Relaxed structures from a DFT study of AlMe2Cl adsorbed on α-cristobalite SiO2(101) with 4.9 NH2 per nm²

They can include metastable forms and reference structures, such as a clean host or a free molecule. Learned potentials proposed many of the starting structures, and made any amorphous part.

A slab (AlC2ClH30N8O56Si32), relaxed in r2SCAN+rVV10 with the first 40 atoms held:
130
Lattice="12.8567 0 0 -2.0524 12.6918 0 0 0 30" pbc="T T F"
H 7.08 2.814 5
H 3.353 5.987 5
H -0.375 9.16 5
H 8.755 12.333 5
H 1.73 0.184 5.474
H 10.859 3.357 5.474
H 7.132 6.53 5.474
H 3.405 9.703 5.474
O 5.86 1.102 6.332
O 2.133 4.275 6.332
O 11.262 7.448 6.332
O 7.535 10.621 6.332
Si 6.589 2.542 6.355
Si 2.862 5.715 6.355
Si -0.866 8.888 6.355
Si 8.264 12.061 6.355
Si 2.254 0.294 6.843
O 9.267 0.518 6.773
Si 11.383 3.467 6.843
O 5.539 3.691 6.773
Si 7.656 6.64 6.843
O 1.812 6.864 6.773
Si 3.929 9.813 6.843
O 10.941 10.037 6.773
O 0 2.816 6.898
O 9.129 5.989 6.898
O 5.402 9.162 6.898
O 1.675 12.335 6.898
Si 5.232 0.017 7.345
O 2.383 1.84 7.29
Si 1.505 3.19 7.345
O 11.512 5.013 7.29
Si 10.634 6.363 7.345
O 7.785 8.186 7.29
Si 6.907 9.536 7.345
O 4.058 11.358 7.29
O 7.806 2.577 7.414
O 4.078 5.75 7.414
O 0.351 8.923 7.414
O 9.48 12.096 7.414
Si 9.104 1.721 7.847
Si 5.374 4.891 7.849
Si 10.78 11.24 7.848
O 10.408 2.674 7.866
O 6.681 5.842 7.865
Si 1.651 8.065 7.854
O 2.954 9.021 7.865
O -0.773 12.193 7.864
O 5.263 0.655 8.824
O 1.541 3.817 8.828
O 10.633 6.98 8.841
O 6.958 10.173 8.825
O 8.896 1.147 9.341
O 5.143 4.312 9.338
O 10.589 10.665 9.342
O 1.475 7.5 9.36
Si 4.639 0.425 10.287
Si 0.94 3.598 10.306
Si 10.06 6.731 10.329
O 5.638 8.428 10.264
Si 6.347 9.879 10.282
O 1.812 11.699 10.316
O 0.147 2.191 10.351
O 9.297 5.305 10.367
O 3.63 1.625 10.643
O -0.065 4.814 10.639
O 5.263 11.036 10.621
O 9.038 7.912 10.741
Si 9.472 1.285 10.846
Si 5.739 4.465 10.834
O 10.946 0.653 10.948
O 7.205 3.8 10.902
Si 2.016 7.683 10.876
Si -1.721 10.855 10.853
O -0.252 10.203 11.011
O 3.494 7.056 11.052
O 9.56 2.825 11.333
O 5.874 6.018 11.264
O 2.118 9.239 11.303
O -1.588 12.409 11.274
O 5.855 0.431 11.364
Si 12.452 1.08 11.394
O 2.138 3.62 11.392
Si 8.702 4.198 11.392
O 11.267 6.774 11.402
Si 5.038 7.405 11.373
O 7.509 9.952 11.399
Si 1.269 10.614 11.392
Si 5.097 12.225 11.699
O 8.467 0.444 11.803
Si 3.439 2.748 11.808
Si -0.274 5.92 11.811
Si 8.827 9.104 11.825
O 10.114 10.087 11.836
O 4.756 3.692 11.864
O 1.022 6.894 11.88
N 5.197 8.153 12.909
N 1.536 11.289 12.943
N -0.23 1.707 12.967
N 8.817 4.822 12.98
H -0.421 2.696 13.102
H 8.349 5.708 13.134
H 1.296 12.27 13.072
H 5.053 10.499 13.25
N 3.2 2 13.318
N -0.525 5.179 13.32
H 6.153 8.166 13.262
N 4.766 11.487 13.268
N 8.503 8.427 13.361
H 3.738 11.449 13.361
H 2.233 1.893 13.604
H 11.371 5.086 13.626
H 4.587 7.803 13.636
H 12.232 1.173 13.73
H 8.555 4.179 13.718
H 9.237 7.84 13.739
H 1.219 10.76 13.744
H 6.841 1.93 13.949
H 3.79 2.254 14.094
H 0.099 5.36 14.089
H 8.257 9.122 14.063
H 8.584 1.893 14.205
C 7.626 1.585 14.634
Cl 7.592 11.483 14.788
Al 5.565 12.323 14.905
H 7.491 2.124 15.578
H 4.534 10.44 16.338
H 3.474 11.847 16.335
C 4.524 11.534 16.366
H 4.906 11.823 17.349

A slab (AlC2ClH30N8O56Si32), relaxed in r2SCAN+rVV10 with the first 40 atoms held:
130
Lattice="12.8567 0 0 -2.0524 12.6918 0 0 0 30" pbc="T T F"
H 7.08 2.814 5
H 3.353 5.987 5
H -0.375 9.16 5
H 8.755 12.333 5
H 1.73 0.184 5.474
H 10.859 3.357 5.474
H 7.132 6.53 5.474
H 3.405 9.703 5.474
O 5.86 1.102 6.332
O 2.133 4.275 6.332
O 11.262 7.448 6.332
O 7.535 10.621 6.332
Si 6.589 2.542 6.355
Si 2.862 5.715 6.355
Si -0.866 8.888 6.355
Si 8.264 12.061 6.355
Si 2.254 0.294 6.843
O 9.267 0.518 6.773
Si 11.383 3.467 6.843
O 5.539 3.691 6.773
Si 7.656 6.64 6.843
O 1.812 6.864 6.773
Si 3.929 9.813 6.843
O 10.941 10.037 6.773
O 0 2.816 6.898
O 9.129 5.989 6.898
O 5.402 9.162 6.898
O 1.675 12.335 6.898
Si 5.232 0.017 7.345
O 2.383 1.84 7.29
Si 1.505 3.19 7.345
O 11.512 5.013 7.29
Si 10.634 6.363 7.345
O 7.785 8.186 7.29
Si 6.907 9.536 7.345
O 4.058 11.358 7.29
O 7.806 2.577 7.414
O 4.078 5.75 7.414
O 0.351 8.923 7.414
O 9.48 12.096 7.414
Si 9.105 1.721 7.848
Si 5.377 4.894 7.847
Si 1.647 8.064 7.849
O 10.409 2.674 7.864
O 6.681 5.847 7.866
O 2.954 9.015 7.865
Si 10.78 11.238 7.854
O -0.774 12.194 7.865
O 5.284 0.654 8.824
O 1.535 3.829 8.823
O 10.671 6.99 8.828
O 6.905 10.153 8.841
O 8.915 1.145 9.342
O 5.168 4.321 9.341
O 1.416 7.485 9.338
O 10.604 10.673 9.36
Si 4.672 0.362 10.281
O 0.138 2.181 10.316
Si 0.912 3.599 10.286
Si 10.07 6.771 10.306
Si 6.334 9.904 10.329
O 1.912 11.602 10.265
O 9.277 5.364 10.351
O 5.571 8.478 10.368
O 3.588 1.518 10.619
O -0.098 4.798 10.643
O 9.065 7.987 10.638
O 5.311 11.085 10.744
Si 5.744 4.458 10.846
Si 2.011 7.637 10.834
Si 9.461 1.337 10.853
O 7.219 3.826 10.949
O 3.478 6.973 10.901
Si -1.71 10.856 10.876
O 10.931 0.685 11.011
O -0.233 10.229 11.05
O 9.595 2.891 11.274
O 5.832 5.997 11.334
O 2.147 9.19 11.264
O -1.608 12.412 11.302
O 5.836 0.436 11.398
Si 12.452 1.096 11.391
O 2.129 3.608 11.361
Si 8.725 4.253 11.394
O 11.268 6.794 11.392
Si 4.975 7.371 11.393
O 7.541 9.947 11.402
Si 1.312 10.578 11.373
Si 3.421 2.707 11.697
O 8.44 0.568 11.837
O 4.741 3.615 11.803
Si -0.288 5.921 11.808
Si 8.856 9.093 11.811
Si 5.1 12.278 11.825
O 1.029 6.864 11.864
O 10.152 10.067 11.88
N -0.136 1.769 12.943
N 1.469 11.326 12.909
N 8.901 4.881 12.967
N 5.089 7.996 12.98
H -0.379 2.75 13.074
H 8.71 5.87 13.101
H 4.622 8.883 13.133
H 3.373 0.983 13.252
H 2.052 1.926 13.348
N 3.081 1.969 13.263
N -0.527 5.174 13.318
N 8.606 8.351 13.32
H 2.424 11.341 13.263
N 4.771 11.607 13.363
H 11.363 5.067 13.606
H 7.646 8.259 13.627
H 0.86 10.975 13.637
H 12.407 1.239 13.745
H 8.509 4.347 13.731
H 4.823 7.354 13.719
H 5.503 11.021 13.746
H 3.103 5.111 13.926
H 0.065 5.427 14.093
H 9.232 8.531 14.088
H 4.52 12.303 14.061
H 4.842 5.069 14.204
C 3.877 4.767 14.623
Cl 5.881 1.964 14.819
Al 3.856 2.815 14.905
H 3.733 5.312 15.561
H 2.78 0.95 16.332
H 1.738 2.371 16.302
C 2.784 2.045 16.354
H 3.151 2.335 17.343

A slab (AlC2ClH30N8O56Si32), relaxed in r2SCAN+rVV10 with the first 40 atoms held:
130
Lattice="12.8567 0 0 -2.0524 12.6918 0 0 0 30" pbc="T T F"
H 7.08 2.814 5
H 3.353 5.987 5
H -0.375 9.16 5
H 8.755 12.333 5
H 1.73 0.184 5.474
H 10.859 3.357 5.474
H 7.132 6.53 5.474
H 3.405 9.703 5.474
O 5.86 1.102 6.332
O 2.133 4.275 6.332
O 11.262 7.448 6.332
O 7.535 10.621 6.332
Si 6.589 2.542 6.355
Si 2.862 5.715 6.355
Si -0.866 8.888 6.355
Si 8.264 12.061 6.355
Si 2.254 0.294 6.843
O 9.267 0.518 6.773
Si 11.383 3.467 6.843
O 5.539 3.691 6.773
Si 7.656 6.64 6.843
O 1.812 6.864 6.773
Si 3.929 9.813 6.843
O 10.941 10.037 6.773
O 0 2.816 6.898
O 9.129 5.989 6.898
O 5.402 9.162 6.898
O 1.675 12.335 6.898
Si 5.232 0.017 7.345
O 2.383 1.84 7.29
Si 1.505 3.19 7.345
O 11.512 5.013 7.29
Si 10.634 6.363 7.345
O 7.785 8.186 7.29
Si 6.907 9.536 7.345
O 4.058 11.358 7.29
O 7.806 2.577 7.414
O 4.078 5.75 7.414
O 0.351 8.923 7.414
O 9.48 12.096 7.414
Si 9.104 1.721 7.847
Si 5.374 4.891 7.849
Si 10.78 11.24 7.848
O 10.408 2.674 7.866
O 6.681 5.842 7.865
Si 1.651 8.065 7.854
O 2.954 9.021 7.865
O -0.773 12.193 7.864
O 5.263 0.656 8.823
O 1.541 3.817 8.828
O 10.633 6.981 8.841
O 6.958 10.173 8.825
O 8.896 1.147 9.341
O 5.143 4.312 9.338
O 10.589 10.665 9.342
O 1.475 7.5 9.36
Si 4.64 0.425 10.287
Si 0.941 3.598 10.306
Si 10.061 6.731 10.329
O 5.64 8.428 10.264
Si 6.348 9.88 10.282
O 1.814 11.699 10.316
O 0.149 2.191 10.351
O 9.299 5.305 10.368
O 3.63 1.624 10.644
O -0.065 4.814 10.639
O 5.263 11.036 10.621
O 9.038 7.911 10.743
Si 9.473 1.285 10.845
Si 5.739 4.464 10.834
O 10.947 0.652 10.948
O 7.206 3.8 10.901
Si 2.017 7.683 10.875
Si -1.72 10.855 10.853
O 3.495 7.056 11.049
O -0.251 10.203 11.011
O 9.561 2.824 11.333
O 5.875 6.017 11.264
O 2.119 9.238 11.302
O -1.587 12.409 11.275
O 5.857 0.433 11.363
Si 12.453 1.079 11.394
O 2.139 3.621 11.392
Si 8.703 4.197 11.392
O 11.268 6.774 11.402
Si 5.039 7.404 11.373
O 7.511 9.953 11.399
Si 1.271 10.614 11.391
Si 5.098 12.225 11.698
O 8.469 0.442 11.802
Si 3.44 2.748 11.808
Si -0.273 5.92 11.811
Si 8.828 9.104 11.825
O 10.115 10.086 11.836
O 4.757 3.691 11.864
O 1.023 6.893 11.88
N 5.196 8.152 12.909
N 1.538 11.288 12.943
N -0.23 1.707 12.967
N 8.818 4.821 12.98
H -0.421 2.696 13.102
H 8.35 5.708 13.134
H 1.297 12.269 13.072
N 3.2 2 13.318
N -0.524 5.179 13.32
H 6.15 8.164 13.265
H 5.055 10.504 13.254
N 4.763 11.49 13.267
N 8.502 8.43 13.363
H 3.736 11.448 13.357
H 2.234 1.893 13.605
H 11.372 5.086 13.626
H 4.583 7.804 13.635
H 12.233 1.173 13.73
H 8.554 4.178 13.718
H 9.235 7.843 13.743
H 1.223 10.759 13.744
H 6.856 1.941 13.921
H 3.791 2.254 14.094
H 0.101 5.359 14.089
H 8.254 9.126 14.063
H 8.594 1.896 14.205
C 7.627 1.597 14.621
Cl 7.574 11.483 14.81
Al 5.551 12.336 14.904
H 7.48 2.143 15.558
H 4.484 10.475 16.342
H 3.442 11.895 16.317
C 4.488 11.57 16.361
H 4.864 11.862 17.346

A slab (AlC2ClH30N8O56Si32), relaxed in r2SCAN+rVV10 with the first 40 atoms held:
130
Lattice="12.8567 0 0 -2.0524 12.6918 0 0 0 30" pbc="T T F"
H 7.08 2.814 5
H 3.353 5.987 5
H -0.375 9.16 5
H 8.755 12.333 5
H 1.73 0.184 5.474
H 10.859 3.357 5.474
H 7.132 6.53 5.474
H 3.405 9.703 5.474
O 5.86 1.102 6.332
O 2.133 4.275 6.332
O 11.262 7.448 6.332
O 7.535 10.621 6.332
Si 6.589 2.542 6.355
Si 2.862 5.715 6.355
Si -0.866 8.888 6.355
Si 8.264 12.061 6.355
Si 2.254 0.294 6.843
O 9.267 0.518 6.773
Si 11.383 3.467 6.843
O 5.539 3.691 6.773
Si 7.656 6.64 6.843
O 1.812 6.864 6.773
Si 3.929 9.813 6.843
O 10.941 10.037 6.773
O 0 2.816 6.898
O 9.129 5.989 6.898
O 5.402 9.162 6.898
O 1.675 12.335 6.898
Si 5.232 0.017 7.345
O 2.383 1.84 7.29
Si 1.505 3.19 7.345
O 11.512 5.013 7.29
Si 10.634 6.363 7.345
O 7.785 8.186 7.29
Si 6.907 9.536 7.345
O 4.058 11.358 7.29
O 7.806 2.577 7.414
O 4.078 5.75 7.414
O 0.351 8.923 7.414
O 9.48 12.096 7.414
Si 9.105 1.721 7.849
Si 5.377 4.894 7.847
Si 1.647 8.064 7.849
O 10.409 2.674 7.864
O 6.681 5.847 7.866
O 2.954 9.015 7.865
Si 10.78 11.238 7.854
O -0.773 12.194 7.865
O 5.284 0.653 8.825
O 1.536 3.828 8.824
O 10.67 6.99 8.829
O 6.906 10.154 8.841
O 8.915 1.145 9.342
O 5.168 4.321 9.341
O 1.416 7.484 9.338
O 10.604 10.673 9.36
Si 4.673 0.359 10.282
O 0.139 2.178 10.315
Si 0.913 3.597 10.287
Si 10.071 6.77 10.306
Si 6.335 9.903 10.329
O 1.912 11.6 10.263
O 9.279 5.362 10.352
O 5.572 8.476 10.367
O 3.589 1.516 10.621
O -0.097 4.795 10.645
O 9.065 7.985 10.639
O 5.31 11.082 10.743
Si 5.746 4.458 10.845
Si 2.013 7.636 10.834
Si 9.462 1.335 10.853
O 7.22 3.825 10.947
O 3.479 6.973 10.9
Si -1.711 10.855 10.876
O 10.931 0.683 11.011
O -0.233 10.228 11.049
O 9.595 2.889 11.275
O 5.834 5.997 11.334
O 2.147 9.189 11.264
O -1.608 12.411 11.303
O 5.836 0.432 11.399
Si 12.452 1.094 11.392
O 2.129 3.603 11.364
Si 8.725 4.251 11.394
O 11.269 6.793 11.392
Si 4.976 7.37 11.392
O 7.541 9.946 11.402
Si 1.312 10.576 11.372
Si 3.424 2.705 11.698
O 8.44 0.566 11.836
O 4.741 3.616 11.801
Si -0.287 5.92 11.808
Si 8.856 9.092 11.811
Si 5.101 12.275 11.825
O 1.031 6.863 11.864
O 10.153 10.065 11.88
N -0.138 1.769 12.943
N 1.469 11.325 12.908
N 8.899 4.878 12.968
N 5.09 7.995 12.979
H -0.378 2.75 13.072
H 8.708 5.867 13.102
H 4.62 8.881 13.132
H 3.383 0.982 13.251
N 3.095 1.969 13.268
N -0.526 5.174 13.319
N 8.605 8.352 13.321
H 2.424 11.336 13.263
H 2.068 1.93 13.363
N 4.776 11.6 13.363
H 11.363 5.066 13.605
H 7.645 8.259 13.627
H 0.857 10.977 13.635
H 12.402 1.241 13.745
H 8.504 4.343 13.73
H 4.826 7.353 13.717
H 5.508 11.01 13.739
H 3.12 5.106 13.934
H 0.064 5.429 14.095
H 9.23 8.532 14.089
H 4.534 12.296 14.064
H 4.861 5.073 14.197
C 3.902 4.765 14.624
Cl 5.926 1.979 14.781
Al 3.897 2.812 14.9
H 3.762 5.307 15.565
H 2.867 0.931 16.339
H 1.81 2.341 16.338
C 2.86 2.026 16.366
H 3.246 2.316 17.348

A slab (H24N8O56Si32), relaxed in r2SCAN+rVV10 with the first 40 atoms held:
120
Lattice="12.8567 0 0 -2.0524 12.6918 0 0 0 26" pbc="T T F"
H 7.08 2.814 5
H 3.353 5.987 5
H -0.375 9.16 5
H 8.755 12.333 5
H 1.73 0.184 5.474
H 10.859 3.357 5.474
H 7.132 6.53 5.474
H 3.405 9.703 5.474
O 5.86 1.102 6.332
O 2.133 4.275 6.332
O 11.262 7.448 6.332
O 7.535 10.621 6.332
Si 6.589 2.542 6.355
Si 2.862 5.715 6.355
Si -0.866 8.888 6.355
Si 8.264 12.061 6.355
Si 2.254 0.294 6.843
O 9.267 0.518 6.773
Si 11.383 3.467 6.843
O 5.539 3.691 6.773
Si 7.656 6.64 6.843
O 1.812 6.864 6.773
Si 3.929 9.813 6.843
O 10.941 10.037 6.773
O 0 2.816 6.898
O 9.129 5.989 6.898
O 5.402 9.162 6.898
O 1.675 12.335 6.898
Si 5.232 0.017 7.345
O 2.383 1.84 7.29
Si 1.505 3.19 7.345
O 11.512 5.013 7.29
Si 10.634 6.363 7.345
O 7.785 8.186 7.29
Si 6.907 9.536 7.345
O 4.058 11.358 7.29
O 7.806 2.577 7.414
O 4.078 5.75 7.414
O 0.351 8.923 7.414
O 9.48 12.096 7.414
Si 5.373 4.89 7.845
Si 10.778 11.241 7.844
Si 9.103 1.719 7.851
O 10.407 2.674 7.865
O 6.68 5.842 7.866
Si 1.651 8.065 7.854
O 2.954 9.02 7.865
O -0.773 12.192 7.865
O 5.269 0.653 8.824
O 1.543 3.826 8.825
O 10.654 6.99 8.835
O 6.954 10.157 8.835
O 8.903 1.151 9.348
O 5.141 4.291 9.325
O 10.564 10.67 9.337
O 1.473 7.502 9.361
Si 4.667 0.438 10.3
O 0.142 2.192 10.325
Si 0.938 3.599 10.297
O 9.282 5.321 10.329
Si 10.063 6.736 10.31
O 5.604 8.491 10.328
Si 6.337 9.932 10.308
O 1.83 11.714 10.337
O 3.646 1.644 10.63
O -0.073 4.811 10.635
O 5.322 11.135 10.64
O 9.044 7.925 10.708
Si 5.737 4.472 10.814
Si -1.717 10.86 10.835
Si 9.461 1.298 10.86
O 7.203 3.804 10.902
Si 2.012 7.692 10.877
O 10.94 0.663 10.975
O -0.251 10.202 10.951
O 3.484 7.056 11.058
O 5.886 6.035 11.193
O 9.58 2.854 11.311
O 2.105 9.244 11.31
O -1.592 12.412 11.27
O 5.864 0.475 11.383
Si 12.455 1.088 11.378
O 2.127 3.618 11.391
Si 8.705 4.212 11.359
O 11.251 6.765 11.405
Si 5.03 7.404 11.385
O 7.525 9.964 11.418
Si 1.258 10.623 11.387
Si 3.444 2.76 11.794
Si -0.279 5.92 11.802
Si 8.842 9.106 11.795
O 10.13 10.088 11.838
Si 5.091 12.259 11.804
O 8.466 0.511 11.857
O 4.748 3.726 11.858
O 1.01 6.898 11.876
N -0.194 1.738 12.943
N 8.831 4.863 12.942
N 1.423 11.288 12.947
N 5.191 8.026 12.967
H -0.391 2.727 13.068
H 8.337 5.738 13.085
H 1.237 12.28 13.067
N 3.195 2.024 13.308
N -0.528 5.179 13.316
H 6.138 8.021 13.333
N 8.562 8.384 13.331
N 4.754 11.593 13.328
H 5.23 10.726 13.544
H 3.757 11.441 13.458
H 2.233 1.951 13.614
H 11.367 5.1 13.621
H 12.297 1.214 13.725
H 8.59 4.23 13.694
H 4.55 7.677 13.665
H 9.324 7.8 13.657
H 1.075 10.769 13.739
H 3.831 2.196 14.069
H 0.097 5.373 14.081
H 8.332 9.034 14.072
